Relaxed crystal structures

Ti6Ni5Ga (P-1), relaxed in r2SCAN:
{"group": "P-1", "cell": {"a": 4.297, "b": 6.296, "c": 7.16, "alpha": 115.55, "beta": 106.47, "gamma": 91.08}, "sites": [["Ti", "2i", 0.1341, 0.3987, 0.335], ["Ti", "2i", 0.1781, 0.928, 0.367], ["Ti", "2i", 0.4721, 0.2164, 0.9563], ["Ni", "1a", 0, 0, 0], ["Ni", "2i", 0.3994, 0.7992, 0.6771], ["Ni", "2i", 0.4011, 0.3926, 0.6931], ["Ga", "1c", 0, 0.5, 0]]}

Ti4GaB6 (P-6m2), relaxed in r2SCAN:
{"group": "P-6m2", "cell": {"a": 3.022, "c": 13.936}, "sites": [["Ti", "2h", "1/3", "2/3", 0.1568], ["Ti", "2h", "1/3", "2/3", 0.3834], ["Ga", "1a", 0, 0, 0], ["B", "2g", 0, 0, 0.268], ["B", "2i", "2/3", "1/3", 0.2669], ["B", "1b", 0, 0, 0.5], ["B", "1f", "2/3", "1/3", 0.5]]}

Ti4GaB6 (Cmmm), relaxed in r2SCAN:
{"group": "Cmmm", "cell": {"a": 3.027, "b": 21.593, "c": 3.266}, "sites": [["Ga", "2a", 0, 0, 0], ["Ti", "4j", 0, 0.1892, 0.5], ["Ti", "4j", 0, 0.428, 0.5], ["B", "4i", 0, 0.1081, 0], ["B", "4i", 0, 0.2701, 0], ["B", "4i", 0, 0.3515, 0]]}

Ti4GaB6 (Cmmm), relaxed in PBEsol:
{"group": "Cmmm", "cell": {"a": 3.019, "b": 21.531, "c": 3.227}, "sites": [["Ga", "2a", 0, 0, 0], ["Ti", "4j", 0, 0.1892, 0.5], ["Ti", "4j", 0, 0.428, 0.5], ["B", "4i", 0, 0.1081, 0], ["B", "4i", 0, 0.2701, 0], ["B", "4i", 0, 0.3515, 0]]}

Ti3GaB8 (P6/mmm), relaxed in r2SCAN:
{"group": "P6/mmm", "cell": {"a": 6.042, "c": 3.268}, "sites": [["Ga", "1a", 0, 0, 0], ["Ti", "3f", 0.5, 0, 0], ["B", "2d", "1/3", "2/3", 0.5], ["B", "6m", 0.1677, 0.3354, 0.5]]}

Ti3Ir8Ga (P4/mmm), relaxed in r2SCAN:
{"group": "P4/mmm", "cell": {"a": 3.904, "c": 11.228}, "sites": [["Ti", "1a", 0, 0, 0], ["Ga", "1c", 0.5, 0.5, 0], ["Ir", "4i", 0, 0.5, 0.1612], ["Ti", "2g", 0, 0, 0.3337], ["Ir", "2h", 0.5, 0.5, 0.3286], ["Ir", "2e", 0, 0.5, 0.5]]}

Ti4GaB7 (Cmcm), relaxed in r2SCAN:
{"group": "Cmcm", "cell": {"a": 3.218, "b": 46.776, "c": 3.025}, "sites": [["Ti", "4c", 0, 0.472, 0.25], ["Ti", "4c", 0, 0.5841, 0.25], ["Ti", "4c", 0, 0.3597, 0.25], ["Ti", "4c", 0, 0.6952, 0.25], ["Ga", "4c", 0, 0.7699, 0.25], ["B", "4c", 0, 0.0093, 0.25], ["B", "4c", 0, 0.0467, 0.25], ["B", "4c", 0, 0.9347, 0.25], ["B", "4c", 0, 0.8972, 0.25], ["B", "4c", 0, 0.1213, 0.25], ["B", "4c", 0, 0.1592, 0.25], ["B", "4c", 0, 0.8227, 0.25]]}

Ti4GaB7 (Cmmm), no spin, relaxed in r2SCAN:
{"group": "Cmmm", "cell": {"a": 3.023, "b": 47.948, "c": 3.223}, "sites": [["Ga", "4i", 0, 0.0269, 0], ["Ti", "4j", 0, 0.2227, 0.5], ["Ti", "4j", 0, 0.3321, 0.5], ["Ti", "4j", 0, 0.1132, 0.5], ["Ti", "4j", 0, 0.4398, 0.5], ["B", "4i", 0, 0.2591, 0], ["B", "4i", 0, 0.2956, 0], ["B", "4i", 0, 0.1863, 0], ["B", "4i", 0, 0.1498, 0], ["B", "4i", 0, 0.3683, 0], ["B", "4i", 0, 0.4051, 0], ["B", "4i", 0, 0.0768, 0]]}

Ti4GaB6 (Pmmm), relaxed in r2SCAN:
{"group": "Pmmm", "cell": {"a": 3.024, "b": 21.765, "c": 3.256}, "sites": [["Ti", "1d", 0.5, 0, 0.5], ["Ga", "2m", 0, 0.0722, 0], ["Ti", "2p", 0.5, 0.1434, 0.5], ["B", "2m", 0, 0.1786, 0], ["B", "2o", 0.5, 0.2191, 0], ["Ti", "2n", 0, 0.2595, 0.5], ["B", "2o", 0.5, 0.2998, 0], ["B", "2m", 0, 0.3398, 0], ["Ti", "2p", 0.5, 0.3796, 0.5], ["B", "2m", 0, 0.4199, 0], ["B", "2o", 0.5, 0.4599, 0], ["Ti", "1g", 0, 0.5, 0.5]]}

Ti13Ga3B20 (Pmmm), relaxed in r2SCAN:
{"group": "Pmmm", "cell": {"a": 3.027, "b": 35.018, "c": 3.261}, "sites": [["Ga", "1a", 0, 0, 0], ["Ti", "2p", 0.5, 0.0445, 0.5], ["B", "2m", 0, 0.0667, 0], ["B", "2o", 0.5, 0.0917, 0], ["Ti", "2n", 0, 0.1168, 0.5], ["B", "2o", 0.5, 0.1419, 0], ["B", "2m", 0, 0.1666, 0], ["Ti", "2p", 0.5, 0.1917, 0.5], ["B", "2m", 0, 0.2168, 0], ["B", "2o", 0.5, 0.2417, 0], ["Ti", "2n", 0, 0.264, 0.5], ["Ga", "2o", 0.5, 0.3084, 0], ["Ti", "2n", 0, 0.353, 0.5], ["B", "2o", 0.5, 0.3752, 0], ["B", "2m", 0, 0.4001, 0], ["Ti", "2p", 0.5, 0.4251, 0.5], ["B", "2m", 0, 0.4504, 0], ["B", "2o", 0.5, 0.4751, 0], ["Ti", "1g", 0, 0.5, 0.5]]}

Ti13Ga3B20 (P-6m2), relaxed in r2SCAN:
{"group": "P-6m2", "cell": {"a": 3.023, "c": 45.004}, "sites": [["Ga", "1a", 0, 0, 0], ["Ga", "2g", 0, 0, 0.3096], ["Ti", "2h", "1/3", "2/3", 0.0485], ["Ti", "2h", "1/3", "2/3", 0.1187], ["Ti", "2h", "1/3", "2/3", 0.1909], ["Ti", "2h", "1/3", "2/3", 0.2611], ["Ti", "2h", "1/3", "2/3", 0.358], ["Ti", "2h", "1/3", "2/3", 0.4283], ["Ti", "1d", "1/3", "2/3", 0.5], ["B", "2g", 0, 0, 0.083], ["B", "2i", "2/3", "1/3", 0.0826], ["B", "2g", 0, 0, 0.1548], ["B", "2i", "2/3", "1/3", 0.1548], ["B", "2g", 0, 0, 0.2267], ["B", "2i", "2/3", "1/3", 0.227], ["B", "2g", 0, 0, 0.3924], ["B", "2i", "2/3", "1/3", 0.3921], ["B", "2g", 0, 0, 0.4642], ["B", "2i", "2/3", "1/3", 0.4642]]}

Ti13Ga3B20 (P-3m1), relaxed in r2SCAN:
{"group": "P-3m1", "cell": {"a": 3.022, "c": 45.082}, "sites": [["Ga", "1a", 0, 0, 0], ["Ga", "2d", "2/3", "1/3", 0.3096], ["Ti", "2d", "1/3", "2/3", 0.0487], ["Ti", "2d", "1/3", "2/3", 0.1188], ["Ti", "2d", "1/3", "2/3", 0.1908], ["Ti", "2d", "1/3", "2/3", 0.2609], ["Ti", "2c", 0, 0, 0.3582], ["Ti", "2c", 0, 0, 0.4283], ["Ti", "1b", 0, 0, 0.5], ["B", "2c", 0, 0, 0.0832], ["B", "2d", "2/3", "1/3", 0.0827], ["B", "2c", 0, 0, 0.1549], ["B", "2d", "2/3", "1/3", 0.1547], ["B", "2c", 0, 0, 0.2269], ["B", "2d", "2/3", "1/3", 0.2264], ["B", "2d", "1/3", "2/3", 0.3922], ["B", "2d", "2/3", "1/3", 0.3926], ["B", "2d", "1/3", "2/3", 0.4642], ["B", "2d", "2/3", "1/3", 0.4643]]}
